Relaxed surfaces of Ge3Se6Sb2 (P3m1)

Miller indices refer to the conventional cell with roughly a = 7.9 Å, c = 10.0 Å. A slab's termination, or an adsorbate's site, needn't be the most stable one. Unless it was free, the lattice is the bulk crystal's, which may come from another functional.

A (10-11) slab (24 Ge, 16 Sb and 48 Se atoms), relaxed in r2SCAN+D4 with the first 20 atoms held:
88
Lattice="13.0321 0 0 -4.8347 15.1213 0 0 0 25.7278" pbc="T T F"
Se 6.701 0.039 12.626
Se 1.589 2.651 12.616
Se 5.481 3.855 12.626
Se 0.415 6.323 12.616
Se 4.283 7.6 12.626
Se -0.828 10.212 12.616
Se 3.063 11.416 12.626
Se -2.002 13.884 12.616
Sb 0.353 0.113 12.734
Se 10.659 1.353 12.654
Se 9.467 5.082 12.654
Sb -2.065 7.673 12.734
Se 8.242 8.913 12.654
Se 7.05 12.643 12.654
Ge 4.667 1.492 12.761
Sb 7.129 6.446 12.764
Ge 2.249 9.053 12.761
Sb 4.712 14.007 12.764
Ge -0.599 3.975 12.864
Ge -3.016 11.536 12.864
Ge 5.586 2.67 8.569
Se 7.803 2.296 9.546
Se 0.132 0.071 9.744
Se 2.845 5.072 9.801
Se 6.633 6.362 9.834
Se -2.287 7.517 9.755
Se 5.632 10.155 9.789
Se 0.357 12.531 9.825
Se -3.452 11.379 9.859
Sb 10.889 1.41 10.022
Se -1.026 3.838 9.995
Sb 9.584 5.126 10.03
Sb 8.33 9.012 10.035
Sb 7.213 12.678 10.02
Ge 1.833 2.763 10.102
Ge 0.646 6.546 10.142
Ge -0.597 10.265 10.091
Ge -1.732 13.765 10.07
Se 4.38 13.853 10.083
Ge 6.868 0.015 10.187
Se 4.107 1.289 10.19
Ge 4.512 7.909 10.176
Se 1.651 8.885 10.183
Ge 3.362 11.428 10.206
Ge 5.187 4.41 10.325
Se 0.42 0.117 15.509
Se -2.04 7.661 15.523
Se 3.135 5.182 15.62
Se 7.172 6.467 15.567
Se 0.736 12.715 15.603
Se -3.071 11.52 15.685
Se -0.715 3.888 15.773
Sb 4.702 7.689 15.766
Ge 8.787 9.009 15.794
Se 5.927 10.226 15.777
Ge 7.608 12.88 15.784
Se 4.703 13.966 15.821
Ge 11.179 1.478 15.883
Se 8.317 2.648 15.876
Sb 5.679 4.015 15.944
Ge 9.911 5.289 15.859
Sb 3.281 11.599 15.888
Sb 6.957 0.138 16
Se 4.316 1.398 15.951
Se 1.924 8.89 15.978
Ge -0.431 10.394 16.02
Ge 1.942 2.911 16.144
Ge 0.813 6.388 16.093
Ge -1.595 13.937 16.101
Se 11.024 1.307 18.335
Se 9.767 5.279 18.297
Se 8.666 8.998 18.275
Ge -2.833 11.239 18.333
Se 7.381 12.857 18.261
Ge -0.843 4.321 18.384
Se 4.699 7.656 18.411
Se -0.684 10.141 18.407
Sb 6.314 10.316 18.366
Ge 5.085 14.187 18.377
Se 7.057 0.172 18.532
Sb 8.335 2.779 18.484
Se 5.858 4.037 18.475
Se 0.424 6.431 18.453
Se 3.318 11.476 18.501
Se -1.825 14.018 18.492
Sb 4.057 1.347 18.615
Se 1.866 2.77 18.553
Sb 2.418 8.975 18.576

A (21-31) slab (30 Ge, 20 Sb and 60 Se atoms), relaxed in r2SCAN+D4 with the first 44 atoms held:
110
Lattice="13.0321 0 0 0.9453 17.1743 0 0 0 28.2445" pbc="T T F"
Se 10.338 2.664 12.204
Se 10.692 8.405 12.216
Se 4.283 11.278 12.18
Se 10.96 14.213 12.199
Se 4.632 17.03 12.182
Se 4.007 5.545 12.272
Sb 10.967 11.387 12.251
Sb 4.675 14.324 12.303
Ge 4.192 2.984 12.354
Ge 4.461 8.798 12.477
Ge 8.19 3.09 13.416
Se 8.613 17.015 13.423
Se 1.383 2.808 13.505
Se 7.898 5.576 13.475
Se 1.689 8.526 13.502
Sb 8.319 8.62 13.505
Se 8.242 11.328 13.492
Se 1.949 14.212 13.485
Ge 8.785 14.454 13.545
Sb 2.294 17.165 13.543
Ge 1.819 5.815 13.591
Ge 2.249 11.438 13.63
Se 5.18 2.808 14.719
Se 11.884 5.625 14.702
Se 5.503 8.433 14.723
Se 5.857 14.174 14.735
Se 12.481 17.047 14.699
Sb 11.927 2.919 14.823
Se 12.204 11.314 14.792
Sb 6.133 17.156 14.771
Ge 12.389 8.753 14.874
Ge 12.659 14.568 14.997
Se 2.833 5.609 15.943
Ge 3.355 8.859 15.936
Se 9.201 2.807 16.005
Se 9.581 8.577 16.025
Se 3.063 11.345 15.995
Se 9.887 14.295 16.022
Sb 3.485 14.39 16.025
Se 3.407 17.097 16.012
Ge 9.501 0.033 16.15
Ge 3.005 3.049 16.065
Sb 9.546 5.76 16.063
Ge 10.016 11.585 16.111
Se 1.273 5.463 7.147
Se 1.767 16.934 7.126
Sb 1.234 2.659 7.368
Se 1.59 11.216 7.366
Ge 1.49 8.83 7.464
Ge 1.892 14.467 7.549
Se 11.817 2.673 8.339
Se 12.071 8.524 8.356
Sb 12.109 5.836 8.473
Ge 12.53 11.577 8.543
Se 12.455 14.202 8.484
Ge 12.77 17.066 8.51
Se 2.462 2.538 9.658
Se 2.731 8.437 9.744
Se 9.469 11.267 9.682
Se 3.1 14.115 9.688
Se 9.129 5.513 9.763
Sb 2.722 5.697 9.773
Sb 9.543 8.635 9.849
Se 9.765 16.942 9.764
Ge 9.91 14.536 9.876
Ge 9.14 3.048 10.05
Ge 0.943 14.368 10.758
Sb 13.078 2.509 10.877
Se 13.34 5.618 10.851
Se 7.124 14.206 10.946
Se 13.632 17.035 10.945
Ge 6.737 0.05 11.047
Ge 0.537 8.732 11
Se 13.442 11.313 10.979
Se 6.665 2.721 11.147
Ge 7.063 5.745 11.122
Se 6.891 8.412 11.114
Sb 7.147 11.587 11.085
Sb 13.264 5.659 17.128
Se 13.059 2.829 17.223
Se 6.617 5.648 17.202
Se 13.272 8.575 17.202
Se 13.691 14.222 17.208
Ge 7.495 14.547 17.323
Se 7.384 17.125 17.286
Sb 6.889 8.314 17.407
Se 7.077 11.439 17.44
Ge 6.707 2.941 17.643
Ge 10.982 8.769 18.248
Ge 11.545 14.679 18.252
Sb 10.502 2.871 18.409
Se 10.915 11.336 18.435
Se 10.646 5.633 18.457
Se 11.288 17.137 18.466
Se 4.182 2.883 18.593
Sb 4.708 11.745 18.645
Ge 4.277 0.185 18.706
Ge 4.536 5.73 18.732
Se 4.394 8.541 18.665
Se 4.627 14.403 18.703
Sb 8.445 11.612 19.698
Se 8.453 14.313 19.69
Se 7.879 2.789 19.767
Se 8.116 8.424 19.831
Ge 5.639 3.225 20.804
Ge 6.153 14.731 20.819
Sb 5.811 8.74 20.94
Se 6.205 17.129 20.907
Se 5.36 5.657 21.016
Se 5.718 11.422 21.068

A (10-12) slab (18 Ge, 12 Sb and 36 Se atoms), relaxed in r2SCAN+D4 with the first 26 atoms held:
66
Lattice="7.9377 0 0 0 17.2003 0 0 0 27.5681" pbc="T T F"
Se 3.969 10.589 11.446
Se 0 10.634 11.543
Sb 3.969 2.099 11.629
Ge 0 2.31 11.84
Se 1.927 3.978 12.166
Se 6.01 3.978 12.166
Sb 1.954 12.7 12.413
Sb 5.983 12.7 12.413
Se 0 14.524 12.852
Se 3.969 14.585 12.985
Ge 3.969 6.361 13.161
Se 1.966 7.816 13.531
Se 5.972 7.816 13.531
Ge 2.021 16.713 13.944
Ge 5.917 16.713 13.944
Se 3.969 1.151 14.291
Se 0 1.28 14.352
Sb 0 9.994 14.447
Se 2.011 11.739 14.945
Se 5.927 11.739 14.945
Ge 1.816 3.38 15.402
Ge 6.122 3.38 15.402
Se 0 5.094 15.577
Se 3.969 5.14 15.674
Sb 0 13.804 15.759
Ge 3.969 14.016 15.971
Ge 1.871 14.289 7.122
Ge 6.066 14.289 7.122
Se 0 15.99 7.31
Se 3.969 15.851 7.411
Sb 1.95 1.065 8.322
Sb 5.988 1.065 8.322
Se 3.969 2.822 8.713
Se 0 2.844 8.755
Ge 0 11.732 9.109
Se 2.003 13.182 9.389
Se 5.934 13.182 9.389
Ge 1.882 5.115 9.861
Ge 6.056 5.115 9.861
Se 0 6.663 10.176
Sb 3.969 15.417 10.23
Se 3.969 6.736 10.417
Se 1.946 17.186 10.709
Se 5.992 17.186 10.709
Ge 2.192 8.815 11.254
Ge 5.746 8.815 11.254
Se 2.03 15.692 16.271
Se 5.908 15.692 16.271
Sb 1.927 7.152 16.564
Sb 6.01 7.152 16.564
Ge 0 1 17.127
Se 3.969 9.024 17.16
Se 0 9.063 17.21
Se 1.994 2.361 17.605
Se 5.943 2.361 17.605
Ge 2.017 11.456 17.949
Ge 5.921 11.456 17.949
Sb 3.969 4.508 18.374
Se 0 13.028 18.395
Se 3.969 13.094 18.405
Se 1.982 6.235 19.02
Se 5.955 6.235 19.02
Sb 3.969 8.439 19.741
Ge 0 8.746 19.853
Se 1.947 10.299 20.25
Se 5.991 10.299 20.25
